Relaxed crystal structures

CoMnSe2 (R3m), relaxed in r2SCAN+rVV10:
{"group": "R3m", "cell": {"a": 3.98, "c": 19.755}, "sites": [["Mn", "3a", 0, 0, 0], ["Co", "3a", 0, 0, 0.4974], ["Se", "3a", 0, 0, 0.1264], ["Se", "3a", 0, 0, 0.6186]]}

ZnCoSe2 (R3m), relaxed in r2SCAN+rVV10:
{"group": "R3m", "cell": {"a": 3.941, "c": 19.371}, "sites": [["Zn", "3a", 0, 0, 0], ["Co", "3a", 0, 0, 0.4991], ["Se", "3a", 0, 0, 0.1261], ["Se", "3a", 0, 0, 0.623]]}

MnFeSe2 (Cm), relaxed in r2SCAN+rVV10:
{"group": "Cm", "cell": {"a": 6.857, "b": 4.092, "c": 6.973, "beta": 107.6}, "sites": [["Mn", "2a", 0, 0, 0], ["Fe", "2a", 0.4698, 0, 0.4963], ["Se", "2a", 0.1005, 0, 0.3782], ["Se", "2a", 0.6188, 0, 0.8617]]}

CoMnSe2 (Pc), relaxed in r2SCAN+rVV10:
{"group": "Pc", "cell": {"a": 6.851, "b": 3.982, "c": 6.896, "beta": 110.44}, "sites": [["Co", "2a", 0, 0.2271, 0], ["Mn", "2a", 0.2555, 0.2828, 0.75], ["Se", "2a", 0.3867, 0.2193, 0.1278], ["Se", "2a", 0.8695, 0.2592, 0.6254]]}

MnSe (Cm), relaxed in r2SCAN+rVV10:
{"group": "Cm", "cell": {"a": 7.174, "b": 3.808, "c": 7.269, "beta": 114.31}, "sites": [["Mn", "2a", 0, 0, 0], ["Mn", "2a", 0.073, 0, 0.463], ["Se", "2a", 0.2463, 0, 0.8341], ["Se", "2a", 0.6883, 0, 0.3012]]}

MgSe (Cm), no spin, relaxed in r2SCAN+rVV10:
{"group": "Cm", "cell": {"a": 7.326, "b": 3.879, "c": 7.51, "beta": 114.89}, "sites": [["Mg", "2a", 0, 0, 0], ["Mg", "2a", 0.0786, 0, 0.4768], ["Se", "2a", 0.2492, 0, 0.8447], ["Se", "2a", 0.6889, 0, 0.3112]]}

CoMnSe2 (R3m), relaxed in r2SCAN:
{"group": "R3m", "cell": {"a": 4.004, "c": 19.844}, "sites": [["Mn", "3a", 0, 0, 0], ["Co", "3a", 0, 0, 0.4977], ["Se", "3a", 0, 0, 0.1266], ["Se", "3a", 0, 0, 0.6189]]}

LiFeSe2 (R3m), relaxed in r2SCAN+rVV10:
{"group": "R3m", "cell": {"a": 3.976, "c": 19.913}, "sites": [["Li", "3a", 0, 0, 0], ["Fe", "3a", 0, 0, 0.5085], ["Se", "3a", 0, 0, 0.1312], ["Se", "3a", 0, 0, 0.622]]}

MgCoSe2 (R3m), relaxed in r2SCAN+rVV10:
{"group": "R3m", "cell": {"a": 4.045, "c": 19.98}, "sites": [["Mg", "3a", 0, 0, 0], ["Co", "3a", 0, 0, 0.4991], ["Se", "3a", 0, 0, 0.1288], ["Se", "3a", 0, 0, 0.6195]]}
